Relaxed structures from a DFT study of an adlayer of SiCl on Si-terminated MnP-type RhSi(011) (axes b < a < c)

They can include metastable forms and reference structures, such as a clean host or a free molecule. Learned potentials proposed many of the starting structures, and made any amorphous part.

A slab (ClRh48Si49), relaxed in rev-vdW-DF2 with the first 48 atoms held:
98
Lattice="13.2151 0 0 -5.5688 11.9845 0 0 0 25" pbc="T T F"
Si 12.645 1.027 6
Si 5.431 1.414 6
Si 7.949 4.023 6
Si 0.735 4.41 6
Si 3.253 7.019 6
Si 9.255 7.406 6
Si -1.443 10.016 6
Si 4.559 10.403 6
Rh 10.353 0.718 6.726
Rh 1.421 2.201 6.726
Rh 5.657 3.714 6.726
Rh 9.94 5.197 6.726
Rh 0.961 6.71 6.726
Rh 5.244 8.194 6.726
Rh -3.735 9.707 6.726
Rh 0.548 11.19 6.726
Rh 3.475 0.243 6.992
Rh 7.711 1.756 6.992
Rh -1.221 3.239 6.992
Rh 3.015 4.752 6.992
Rh 7.298 6.235 6.992
Rh -1.681 7.748 6.992
Rh 2.602 9.231 6.992
Rh 6.838 10.744 6.992
Si 3.701 2.543 7.718
Si 9.702 2.93 7.718
Si -0.995 5.539 7.718
Si 5.006 5.926 7.718
Si 7.524 8.535 7.718
Si 0.31 8.922 7.718
Si 2.828 11.531 7.718
Si -4.386 11.918 7.718
Si 0.161 2.173 8.795
Si 6.162 2.559 8.795
Si 8.68 5.169 8.795
Si 1.466 5.556 8.795
Si 3.984 8.165 8.795
Si -3.23 8.552 8.795
Si -0.712 11.161 8.795
Si 5.289 11.548 8.795
Rh 6.848 0.35 9.521
Rh 11.084 1.863 9.521
Rh 2.152 3.346 9.521
Rh 6.388 4.859 9.521
Rh -2.544 6.343 9.521
Rh 1.692 7.856 9.521
Rh 5.975 9.339 9.521
Rh -3.004 10.852 9.521
Rh 4.218 1.396 9.737
Rh 8.452 2.924 9.737
Rh 3.748 5.918 9.739
Rh 8.044 7.391 9.735
Rh -0.947 8.913 9.739
Rh -0.478 4.388 9.765
Rh 3.365 10.412 9.769
Rh 7.575 11.881 9.754
Si 9.119 0.719 10.507
Si 1.919 1.09 10.503
Si 4.431 3.705 10.484
Si 10.449 4.086 10.512
Si -0.27 6.707 10.491
Si 5.756 7.084 10.484
Si 8.258 9.678 10.498
Si 1.064 10.074 10.493
Si 11.738 0.828 11.48
Si 5.625 0.474 11.663
Si 0.92 3.455 11.683
Si 7.03 3.796 11.669
Si 9.453 6.486 11.666
Si 2.325 6.805 11.665
Si 4.783 9.476 11.667
Si -2.364 9.798 11.651
Rh 3.297 0.206 12.271
Rh 7.74 1.576 12.287
Rh 3.015 4.58 12.273
Rh 7.156 6.178 12.271
Rh -1.676 7.599 12.292
Rh 2.469 9.188 12.294
Rh -1.366 3.13 12.363
Rh 5.023 2.646 12.504
Rh 9.257 4.183 12.528
Rh 0.324 5.649 12.507
Rh 4.551 7.171 12.504
Rh 8.825 8.674 12.542
Rh -0.145 10.178 12.516
Rh 6.801 10.632 12.488
Rh 4.229 11.659 12.613
Rh 0.663 1.149 12.692
Si 5.25 4.957 13.029
Si 0.563 7.961 13.042
Si 2.712 2.367 13.083
Si -1.974 5.365 13.062
Si 6.533 8.328 13.105
Si -4.081 10.937 13.082
Si 1.861 11.348 13.07
Si 9.92 1.997 13.152
Si 11.838 0.475 13.967
Cl 11.834 0.372 16.051

A slab (ClRh48Si49), relaxed in rev-vdW-DF2 with the first 48 atoms held:
98
Lattice="13.2151 0 0 -5.5688 11.9845 0 0 0 25" pbc="T T F"
Si 12.645 1.027 6
Si 5.431 1.414 6
Si 7.949 4.023 6
Si 0.735 4.41 6
Si 3.253 7.019 6
Si 9.255 7.406 6
Si -1.443 10.016 6
Si 4.559 10.403 6
Rh 10.353 0.718 6.726
Rh 1.421 2.201 6.726
Rh 5.657 3.714 6.726
Rh 9.94 5.197 6.726
Rh 0.961 6.71 6.726
Rh 5.244 8.194 6.726
Rh -3.735 9.707 6.726
Rh 0.548 11.19 6.726
Rh 3.475 0.243 6.992
Rh 7.711 1.756 6.992
Rh -1.221 3.239 6.992
Rh 3.015 4.752 6.992
Rh 7.298 6.235 6.992
Rh -1.681 7.748 6.992
Rh 2.602 9.231 6.992
Rh 6.838 10.744 6.992
Si 3.701 2.543 7.718
Si 9.702 2.93 7.718
Si -0.995 5.539 7.718
Si 5.006 5.926 7.718
Si 7.524 8.535 7.718
Si 0.31 8.922 7.718
Si 2.828 11.531 7.718
Si -4.386 11.918 7.718
Si 0.161 2.173 8.795
Si 6.162 2.559 8.795
Si 8.68 5.169 8.795
Si 1.466 5.556 8.795
Si 3.984 8.165 8.795
Si -3.23 8.552 8.795
Si -0.712 11.161 8.795
Si 5.289 11.548 8.795
Rh 6.848 0.35 9.521
Rh 11.084 1.863 9.521
Rh 2.152 3.346 9.521
Rh 6.388 4.859 9.521
Rh -2.544 6.343 9.521
Rh 1.692 7.856 9.521
Rh 5.975 9.339 9.521
Rh -3.004 10.852 9.521
Rh 4.22 1.398 9.736
Rh 8.437 2.915 9.727
Rh -0.475 4.391 9.717
Rh 3.746 5.915 9.739
Rh 8.049 7.392 9.739
Rh -0.954 8.912 9.734
Rh 3.357 10.393 9.741
Rh 7.578 11.916 9.752
Si 9.106 0.728 10.496
Si 1.92 1.096 10.493
Si 4.432 3.702 10.489
Si 10.429 4.089 10.467
Si -0.273 6.702 10.475
Si 5.758 7.073 10.483
Si 8.242 9.697 10.503
Si 1.055 10.075 10.482
Si 11.659 0.771 11.598
Si 0.958 3.455 11.628
Si 5.614 0.471 11.671
Si 7.035 3.771 11.679
Si 9.446 6.426 11.676
Si 2.321 6.788 11.667
Si 4.752 9.431 11.657
Si -2.393 9.781 11.667
Rh -1.308 3.142 12.195
Rh 3.272 0.192 12.253
Rh 7.719 1.561 12.303
Rh 3.014 4.571 12.279
Rh 7.154 6.15 12.261
Rh -1.688 7.558 12.264
Rh 2.436 9.156 12.263
Rh 6.832 10.563 12.305
Rh 5.007 2.637 12.509
Rh 9.274 4.094 12.507
Rh 0.323 5.628 12.479
Rh 4.548 7.147 12.502
Rh 8.84 8.626 12.517
Rh -0.171 10.16 12.496
Rh 4.143 11.597 12.45
Rh 0.647 1.164 12.702
Si 5.253 4.938 13.039
Si -1.976 5.305 13.044
Si 0.539 7.939 13.029
Si 2.701 2.35 13.09
Si 6.536 8.325 13.064
Si -4.159 10.931 13.078
Si 1.837 11.327 13.057
Si 9.955 1.873 13.318
Si 12.151 1.881 14.245
Cl -0.539 2.858 16.022

A slab (ClRh48Si49), relaxed in rev-vdW-DF2 with the first 48 atoms held:
98
Lattice="13.2151 0 0 -5.5688 11.9845 0 0 0 25" pbc="T T F"
Si 12.645 1.027 6
Si 5.431 1.414 6
Si 7.949 4.023 6
Si 0.735 4.41 6
Si 3.253 7.019 6
Si 9.255 7.406 6
Si -1.443 10.016 6
Si 4.559 10.403 6
Rh 10.353 0.718 6.726
Rh 1.421 2.201 6.726
Rh 5.657 3.714 6.726
Rh 9.94 5.197 6.726
Rh 0.961 6.71 6.726
Rh 5.244 8.194 6.726
Rh -3.735 9.707 6.726
Rh 0.548 11.19 6.726
Rh 3.475 0.243 6.992
Rh 7.711 1.756 6.992
Rh -1.221 3.239 6.992
Rh 3.015 4.752 6.992
Rh 7.298 6.235 6.992
Rh -1.681 7.748 6.992
Rh 2.602 9.231 6.992
Rh 6.838 10.744 6.992
Si 3.701 2.543 7.718
Si 9.702 2.93 7.718
Si -0.995 5.539 7.718
Si 5.006 5.926 7.718
Si 7.524 8.535 7.718
Si 0.31 8.922 7.718
Si 2.828 11.531 7.718
Si -4.386 11.918 7.718
Si 0.161 2.173 8.795
Si 6.162 2.559 8.795
Si 8.68 5.169 8.795
Si 1.466 5.556 8.795
Si 3.984 8.165 8.795
Si -3.23 8.552 8.795
Si -0.712 11.161 8.795
Si 5.289 11.548 8.795
Rh 6.848 0.35 9.521
Rh 11.084 1.863 9.521
Rh 2.152 3.346 9.521
Rh 6.388 4.859 9.521
Rh -2.544 6.343 9.521
Rh 1.692 7.856 9.521
Rh 5.975 9.339 9.521
Rh -3.004 10.852 9.521
Rh 4.226 1.391 9.721
Rh 8.443 2.921 9.739
Rh -0.474 4.387 9.741
Rh 3.745 5.913 9.736
Rh 8.048 7.394 9.738
Rh -0.953 8.911 9.728
Rh 3.348 10.385 9.734
Rh 7.568 11.911 9.748
Si 1.946 1.077 10.448
Si 9.115 0.705 10.484
Si 4.426 3.697 10.48
Si 10.45 4.077 10.492
Si -0.268 6.702 10.475
Si 5.751 7.08 10.479
Si 8.273 9.707 10.506
Si 1.05 10.072 10.474
Si 5.608 0.459 11.648
Si 11.683 0.806 11.615
Si -2.432 9.776 11.648
Si 0.911 3.421 11.674
Si 6.997 3.778 11.666
Si 9.423 6.46 11.665
Si 2.305 6.771 11.661
Si 4.723 9.442 11.657
Rh 3.3 0.141 12.203
Rh 7.7 1.571 12.267
Rh -1.386 3.152 12.293
Rh 2.991 4.546 12.252
Rh 7.123 6.15 12.261
Rh -1.695 7.571 12.251
Rh 2.426 9.153 12.258
Rh 6.755 10.548 12.285
Rh 0.693 1.111 12.513
Rh 4.995 2.626 12.5
Rh 9.227 4.16 12.504
Rh 0.308 5.625 12.486
Rh 4.529 7.15 12.498
Rh 8.828 8.639 12.507
Rh -0.179 10.154 12.484
Rh 4.137 11.635 12.517
Si 5.219 4.929 13.038
Si -1.993 5.341 13.037
Si 0.531 7.937 13.028
Si 1.823 11.326 13.042
Si 9.92 1.951 13.054
Si 2.689 2.288 13.097
Si 6.528 8.318 13.075
Si -3.848 10.825 13.48
Si 7.287 11.783 14.159
Cl 6.398 11.938 16.02

A slab (ClRh48Si49), relaxed in rev-vdW-DF2 with the first 48 atoms held:
98
Lattice="13.2151 0 0 -5.5688 11.9845 0 0 0 25" pbc="T T F"
Si 12.645 1.027 6
Si 5.431 1.414 6
Si 7.949 4.023 6
Si 0.735 4.41 6
Si 3.253 7.019 6
Si 9.255 7.406 6
Si -1.443 10.016 6
Si 4.559 10.403 6
Rh 10.353 0.718 6.726
Rh 1.421 2.201 6.726
Rh 5.657 3.714 6.726
Rh 9.94 5.197 6.726
Rh 0.961 6.71 6.726
Rh 5.244 8.194 6.726
Rh -3.735 9.707 6.726
Rh 0.548 11.19 6.726
Rh 3.475 0.243 6.992
Rh 7.711 1.756 6.992
Rh -1.221 3.239 6.992
Rh 3.015 4.752 6.992
Rh 7.298 6.235 6.992
Rh -1.681 7.748 6.992
Rh 2.602 9.231 6.992
Rh 6.838 10.744 6.992
Si 3.701 2.543 7.718
Si 9.702 2.93 7.718
Si -0.995 5.539 7.718
Si 5.006 5.926 7.718
Si 7.524 8.535 7.718
Si 0.31 8.922 7.718
Si 2.828 11.531 7.718
Si -4.386 11.918 7.718
Si 0.161 2.173 8.795
Si 6.162 2.559 8.795
Si 8.68 5.169 8.795
Si 1.466 5.556 8.795
Si 3.984 8.165 8.795
Si -3.23 8.552 8.795
Si -0.712 11.161 8.795
Si 5.289 11.548 8.795
Rh 6.848 0.35 9.521
Rh 11.084 1.863 9.521
Rh 2.152 3.346 9.521
Rh 6.388 4.859 9.521
Rh -2.544 6.343 9.521
Rh 1.692 7.856 9.521
Rh 5.975 9.339 9.521
Rh -3.004 10.852 9.521
Rh 4.229 1.398 9.708
Rh 8.44 2.921 9.736
Rh -0.469 4.391 9.729
Rh 3.743 5.909 9.737
Rh 8.05 7.399 9.744
Rh -0.954 8.915 9.732
Rh 3.35 10.382 9.731
Rh 7.562 11.906 9.721
Si 1.933 1.098 10.436
Si 9.117 0.707 10.482
Si 4.411 3.703 10.487
Si 10.454 4.078 10.477
Si -0.266 6.7 10.478
Si 5.748 7.075 10.486
Si 8.255 9.706 10.499
Si 1.055 10.067 10.476
Si 5.633 0.464 11.629
Si 11.679 0.771 11.653
Si 0.952 3.417 11.695
Si 7 3.789 11.669
Si 9.431 6.456 11.668
Si 2.316 6.767 11.667
Si 4.736 9.442 11.668
Si -2.435 9.79 11.701
Rh 3.338 0.143 12.142
Rh -1.375 3.149 12.247
Rh 6.824 10.544 12.245
Rh 7.707 1.584 12.27
Rh 3.005 4.554 12.285
Rh 7.13 6.156 12.265
Rh -1.686 7.571 12.253
Rh 2.432 9.151 12.259
Rh 0.69 1.107 12.387
Rh 4.998 2.618 12.473
Rh 9.238 4.159 12.493
Rh 0.321 5.623 12.492
Rh 4.535 7.151 12.504
Rh 8.834 8.629 12.513
Rh -0.166 10.157 12.486
Rh 4.13 11.624 12.502
Si 9.936 1.947 13.04
Si -1.979 5.332 13.027
Si 0.537 7.937 13.03
Si 1.828 11.329 13.046
Si 5.226 4.926 13.059
Si 6.52 8.335 13.074
Si 2.682 2.318 13.241
Si -4.202 10.925 13.282
Si 2.715 0.364 14.518
Cl -1.428 11.841 15.975

A slab (ClRh48Si49), relaxed in rev-vdW-DF2 with the first 48 atoms held:
98
Lattice="13.2151 0 0 -5.5688 11.9845 0 0 0 25" pbc="T T F"
Si 12.645 1.027 6
Si 5.431 1.414 6
Si 7.949 4.023 6
Si 0.735 4.41 6
Si 3.253 7.019 6
Si 9.255 7.406 6
Si -1.443 10.016 6
Si 4.559 10.403 6
Rh 10.353 0.718 6.726
Rh 1.421 2.201 6.726
Rh 5.657 3.714 6.726
Rh 9.94 5.197 6.726
Rh 0.961 6.71 6.726
Rh 5.244 8.194 6.726
Rh -3.735 9.707 6.726
Rh 0.548 11.19 6.726
Rh 3.475 0.243 6.992
Rh 7.711 1.756 6.992
Rh -1.221 3.239 6.992
Rh 3.015 4.752 6.992
Rh 7.298 6.235 6.992
Rh -1.681 7.748 6.992
Rh 2.602 9.231 6.992
Rh 6.838 10.744 6.992
Si 3.701 2.543 7.718
Si 9.702 2.93 7.718
Si -0.995 5.539 7.718
Si 5.006 5.926 7.718
Si 7.524 8.535 7.718
Si 0.31 8.922 7.718
Si 2.828 11.531 7.718
Si -4.386 11.918 7.718
Si 0.161 2.173 8.795
Si 6.162 2.559 8.795
Si 8.68 5.169 8.795
Si 1.466 5.556 8.795
Si 3.984 8.165 8.795
Si -3.23 8.552 8.795
Si -0.712 11.161 8.795
Si 5.289 11.548 8.795
Rh 6.848 0.35 9.521
Rh 11.084 1.863 9.521
Rh 2.152 3.346 9.521
Rh 6.388 4.859 9.521
Rh -2.544 6.343 9.521
Rh 1.692 7.856 9.521
Rh 5.975 9.339 9.521
Rh -3.004 10.852 9.521
Rh 4.222 1.394 9.73
Rh 8.435 2.917 9.721
Rh -0.467 4.394 9.708
Rh 3.744 5.917 9.736
Rh 8.05 7.387 9.729
Rh -0.953 8.905 9.737
Rh 3.354 10.395 9.744
Rh 7.565 11.911 9.732
Si 10.452 4.094 10.436
Si 9.128 0.717 10.499
Si 1.928 1.079 10.476
Si 4.42 3.703 10.482
Si -0.285 6.699 10.488
Si 5.758 7.074 10.477
Si 8.253 9.696 10.478
Si 1.052 10.072 10.486
Si 0.937 3.46 11.629
Si 5.609 0.453 11.668
Si 11.653 0.801 11.701
Si 6.983 3.767 11.653
Si 9.471 6.413 11.695
Si 2.304 6.785 11.669
Si 4.736 9.453 11.668
Si -2.38 9.764 11.667
Rh -1.358 3.139 12.143
Rh 7.697 1.555 12.245
Rh 7.144 6.145 12.247
Rh 3.305 0.162 12.259
Rh 3.011 4.58 12.27
Rh -1.691 7.551 12.285
Rh 2.434 9.152 12.265
Rh 6.834 10.567 12.253
Rh 9.209 4.104 12.386
Rh 0.707 1.169 12.486
Rh 5.003 2.635 12.502
Rh 0.302 5.614 12.474
Rh 4.542 7.155 12.493
Rh 8.84 8.619 12.492
Rh -0.161 10.147 12.505
Rh 4.138 11.626 12.513
Si 2.701 2.341 13.046
Si 5.24 4.944 13.04
Si 6.541 8.328 13.027
Si -4.159 10.933 13.03
Si 0.53 7.922 13.059
Si 1.824 11.331 13.074
Si -2.014 5.314 13.241
Si 9.886 1.937 13.284
Si 11.235 3.36 14.519
Cl -0.551 2.849 15.973

A slab (Cl4Rh48Si52), relaxed in rev-vdW-DF2 with the first 48 atoms held:
104
Lattice="13.2151 0 0 -5.5688 11.9845 0 0 0 25" pbc="T T F"
Si 12.645 1.027 6
Si 5.431 1.414 6
Si 7.949 4.023 6
Si 0.735 4.41 6
Si 3.253 7.019 6
Si 9.255 7.406 6
Si -1.443 10.016 6
Si 4.559 10.403 6
Rh 10.353 0.718 6.726
Rh 1.421 2.201 6.726
Rh 5.657 3.714 6.726
Rh 9.94 5.197 6.726
Rh 0.961 6.71 6.726
Rh 5.244 8.194 6.726
Rh -3.735 9.707 6.726
Rh 0.548 11.19 6.726
Rh 3.475 0.243 6.992
Rh 7.711 1.756 6.992
Rh -1.221 3.239 6.992
Rh 3.015 4.752 6.992
Rh 7.298 6.235 6.992
Rh -1.681 7.748 6.992
Rh 2.602 9.231 6.992
Rh 6.838 10.744 6.992
Si 3.701 2.543 7.718
Si 9.702 2.93 7.718
Si -0.995 5.539 7.718
Si 5.006 5.926 7.718
Si 7.524 8.535 7.718
Si 0.31 8.922 7.718
Si 2.828 11.531 7.718
Si -4.386 11.918 7.718
Si 0.161 2.173 8.795
Si 6.162 2.559 8.795
Si 8.68 5.169 8.795
Si 1.466 5.556 8.795
Si 3.984 8.165 8.795
Si -3.23 8.552 8.795
Si -0.712 11.161 8.795
Si 5.289 11.548 8.795
Rh 6.848 0.35 9.521
Rh 11.084 1.863 9.521
Rh 2.152 3.346 9.521
Rh 6.388 4.859 9.521
Rh -2.544 6.343 9.521
Rh 1.692 7.856 9.521
Rh 5.975 9.339 9.521
Rh -3.004 10.852 9.521
Rh 3.747 5.92 9.741
Rh 4.243 1.431 9.791
Rh 8.451 2.915 9.786
Rh -0.48 4.387 9.766
Rh 8.026 7.375 9.786
Rh -0.945 8.914 9.757
Rh 3.367 10.415 9.798
Rh 7.581 11.893 9.804
Si 9.111 0.728 10.473
Si 1.95 1.083 10.486
Si 4.418 3.738 10.469
Si 10.445 4.096 10.471
Si -0.267 6.708 10.484
Si 5.742 7.071 10.49
Si 8.257 9.683 10.48
Si 1.074 10.052 10.506
Si 11.647 0.764 11.525
Si 6.986 3.77 11.539
Si 5.609 0.385 11.64
Si 0.944 3.446 11.636
Si 9.448 6.463 11.642
Si 4.75 9.381 11.648
Si 2.331 6.76 11.677
Si -2.401 9.768 11.659
Rh 3.271 0.153 12.298
Rh -1.364 3.092 12.303
Rh 3.023 4.521 12.293
Rh -1.705 7.551 12.294
Rh 2.454 9.112 12.331
Rh 7.207 6.052 12.434
Rh 7.635 1.565 12.471
Rh 5.015 2.545 12.528
Rh 0.294 5.595 12.482
Rh 4.587 7.084 12.529
Rh 8.774 8.632 12.505
Rh -0.166 10.116 12.515
Rh 6.735 10.594 12.513
Rh 4.11 11.563 12.512
Rh 0.629 1.147 12.608
Rh 9.212 4.088 12.621
Si 0.547 7.891 13.05
Si 2.695 2.309 13.137
Si -1.996 5.322 13.084
Si 6.519 8.287 13.147
Si -4.127 10.897 13.09
Si 1.824 11.254 13.147
Si 9.936 1.886 13.246
Si 5.214 4.873 13.177
Si 12.32 1.898 14.311
Si 6.6 2.668 14.312
Si 5.694 11.748 14.317
Si 7.705 4.778 14.357
Cl -0.603 2.841 16.13
Cl 6.316 1.787 16.172
Cl 8.088 5.62 16.208
Cl 5.316 10.979 16.206

A slab (Cl4Rh48Si52), relaxed in rev-vdW-DF2 with the first 48 atoms held:
104
Lattice="13.2151 0 0 -5.5688 11.9845 0 0 0 25" pbc="T T F"
Si 12.645 1.027 6
Si 5.431 1.414 6
Si 7.949 4.023 6
Si 0.735 4.41 6
Si 3.253 7.019 6
Si 9.255 7.406 6
Si -1.443 10.016 6
Si 4.559 10.403 6
Rh 10.353 0.718 6.726
Rh 1.421 2.201 6.726
Rh 5.657 3.714 6.726
Rh 9.94 5.197 6.726
Rh 0.961 6.71 6.726
Rh 5.244 8.194 6.726
Rh -3.735 9.707 6.726
Rh 0.548 11.19 6.726
Rh 3.475 0.243 6.992
Rh 7.711 1.756 6.992
Rh -1.221 3.239 6.992
Rh 3.015 4.752 6.992
Rh 7.298 6.235 6.992
Rh -1.681 7.748 6.992
Rh 2.602 9.231 6.992
Rh 6.838 10.744 6.992
Si 3.701 2.543 7.718
Si 9.702 2.93 7.718
Si -0.995 5.539 7.718
Si 5.006 5.926 7.718
Si 7.524 8.535 7.718
Si 0.31 8.922 7.718
Si 2.828 11.531 7.718
Si -4.386 11.918 7.718
Si 0.161 2.173 8.795
Si 6.162 2.559 8.795
Si 8.68 5.169 8.795
Si 1.466 5.556 8.795
Si 3.984 8.165 8.795
Si -3.23 8.552 8.795
Si -0.712 11.161 8.795
Si 5.289 11.548 8.795
Rh 6.848 0.35 9.521
Rh 11.084 1.863 9.521
Rh 2.152 3.346 9.521
Rh 6.388 4.859 9.521
Rh -2.544 6.343 9.521
Rh 1.692 7.856 9.521
Rh 5.975 9.339 9.521
Rh -3.004 10.852 9.521
Rh 4.219 1.39 9.742
Rh 8.449 2.917 9.743
Rh 8.041 7.386 9.742
Rh -0.944 8.925 9.75
Rh -0.459 4.425 9.821
Rh 3.748 5.889 9.777
Rh 3.369 10.415 9.767
Rh 7.576 11.89 9.772
Si 9.097 0.724 10.505
Si 1.93 1.083 10.503
Si 4.442 3.681 10.481
Si 10.447 4.082 10.522
Si -0.296 6.729 10.505
Si 5.755 7.078 10.487
Si 8.257 9.674 10.492
Si 1.067 10.103 10.465
Si 11.699 0.821 11.488
Si 2.283 6.769 11.537
Si 4.79 9.441 11.631
Si 5.639 0.406 11.693
Si 0.915 3.423 11.671
Si 7.017 3.748 11.664
Si 9.437 6.428 11.665
Si -2.39 9.743 11.651
Rh 2.506 9.077 12.188
Rh 3.293 0.158 12.267
Rh 7.704 1.534 12.303
Rh 7.118 6.149 12.268
Rh -1.703 7.523 12.298
Rh -1.375 3.116 12.372
Rh 4.975 2.625 12.505
Rh 9.234 4.136 12.532
Rh 2.934 4.59 12.485
Rh 8.799 8.629 12.525
Rh -0.166 10.07 12.467
Rh 6.777 10.594 12.477
Rh 4.192 11.612 12.543
Rh 0.353 5.623 12.616
Rh 4.492 7.114 12.567
Rh 0.643 1.106 12.655
Si 2.681 2.288 13.125
Si 5.276 4.904 13.058
Si -2.011 5.322 13.135
Si 6.506 8.296 13.123
Si -4.101 10.894 13.077
Si 9.908 1.936 13.196
Si 0.432 7.946 13.261
Si 1.858 11.289 13.267
Si 11.798 0.422 13.985
Si 2.136 5.931 14.282
Si 2.795 8.255 14.406
Si 0.918 9.787 14.834
Cl 4.222 8.643 15.901
Cl 11.875 0.219 16.056
Cl 1.917 5.056 16.16
Cl -0.271 10.137 16.513

A slab (Cl8Rh48Si56), relaxed in rev-vdW-DF2 with the first 48 atoms held:
112
Lattice="13.2151 0 0 -5.5688 11.9845 0 0 0 25" pbc="T T F"
Si 12.645 1.027 6
Si 5.431 1.414 6
Si 7.949 4.023 6
Si 0.735 4.41 6
Si 3.253 7.019 6
Si 9.255 7.406 6
Si -1.443 10.016 6
Si 4.559 10.403 6
Rh 10.353 0.718 6.726
Rh 1.421 2.201 6.726
Rh 5.657 3.714 6.726
Rh 9.94 5.197 6.726
Rh 0.961 6.71 6.726
Rh 5.244 8.194 6.726
Rh -3.735 9.707 6.726
Rh 0.548 11.19 6.726
Rh 3.475 0.243 6.992
Rh 7.711 1.756 6.992
Rh -1.221 3.239 6.992
Rh 3.015 4.752 6.992
Rh 7.298 6.235 6.992
Rh -1.681 7.748 6.992
Rh 2.602 9.231 6.992
Rh 6.838 10.744 6.992
Si 3.701 2.543 7.718
Si 9.702 2.93 7.718
Si -0.995 5.539 7.718
Si 5.006 5.926 7.718
Si 7.524 8.535 7.718
Si 0.31 8.922 7.718
Si 2.828 11.531 7.718
Si -4.386 11.918 7.718
Si 0.161 2.173 8.795
Si 6.162 2.559 8.795
Si 8.68 5.169 8.795
Si 1.466 5.556 8.795
Si 3.984 8.165 8.795
Si -3.23 8.552 8.795
Si -0.712 11.161 8.795
Si 5.289 11.548 8.795
Rh 6.848 0.35 9.521
Rh 11.084 1.863 9.521
Rh 2.152 3.346 9.521
Rh 6.388 4.859 9.521
Rh -2.544 6.343 9.521
Rh 1.692 7.856 9.521
Rh 5.975 9.339 9.521
Rh -3.004 10.852 9.521
Rh 4.222 1.413 9.826
Rh 8.457 2.912 9.814
Rh -0.474 4.409 9.826
Rh 3.761 5.908 9.814
Rh 8.045 7.405 9.826
Rh -0.935 8.904 9.814
Rh 3.349 10.402 9.826
Rh 7.584 11.9 9.814
Si 9.121 0.719 10.486
Si 1.931 1.079 10.512
Si 4.426 3.716 10.486
Si 10.45 4.075 10.512
Si -0.27 6.712 10.486
Si 5.754 7.072 10.512
Si 8.249 9.708 10.486
Si 1.058 10.068 10.512
Si 11.653 0.769 11.535
Si 6.957 3.765 11.535
Si 2.261 6.761 11.535
Si -2.435 9.758 11.535
Si 5.638 0.39 11.618
Si 0.942 3.386 11.618
Si 9.461 6.382 11.618
Si 4.765 9.378 11.618
Rh 3.355 0.067 12.401
Rh -1.341 3.063 12.401
Rh 7.178 6.059 12.401
Rh 2.482 9.055 12.401
Rh 7.617 1.563 12.485
Rh 4.96 2.541 12.54
Rh 2.921 4.559 12.485
Rh 0.264 5.537 12.54
Rh -1.775 7.555 12.485
Rh 8.784 8.533 12.54
Rh 6.744 10.551 12.485
Rh 4.088 11.529 12.54
Rh 0.681 1.093 12.67
Rh 9.2 4.09 12.67
Rh 4.504 7.086 12.67
Rh -0.192 10.082 12.67
Si 9.931 1.858 13.222
Si 2.701 2.266 13.228
Si 5.235 4.854 13.222
Si -1.995 5.262 13.228
Si 0.539 7.851 13.222
Si 6.524 8.258 13.228
Si -4.157 10.847 13.222
Si 1.828 11.254 13.228
Si 6.59 2.677 14.318
Si 1.895 5.673 14.318
Si -2.801 8.669 14.318
Si 5.718 11.666 14.318
Si 12.314 1.818 14.367
Si 7.618 4.814 14.367
Si 2.922 7.81 14.367
Si -1.774 10.806 14.367
Cl 6.517 1.903 16.237
Cl 1.822 4.898 16.237
Cl -2.874 7.895 16.237
Cl 5.645 10.891 16.237
Cl -0.788 2.63 16.261
Cl 7.731 5.626 16.261
Cl 3.035 8.622 16.261
Cl -1.661 11.618 16.261
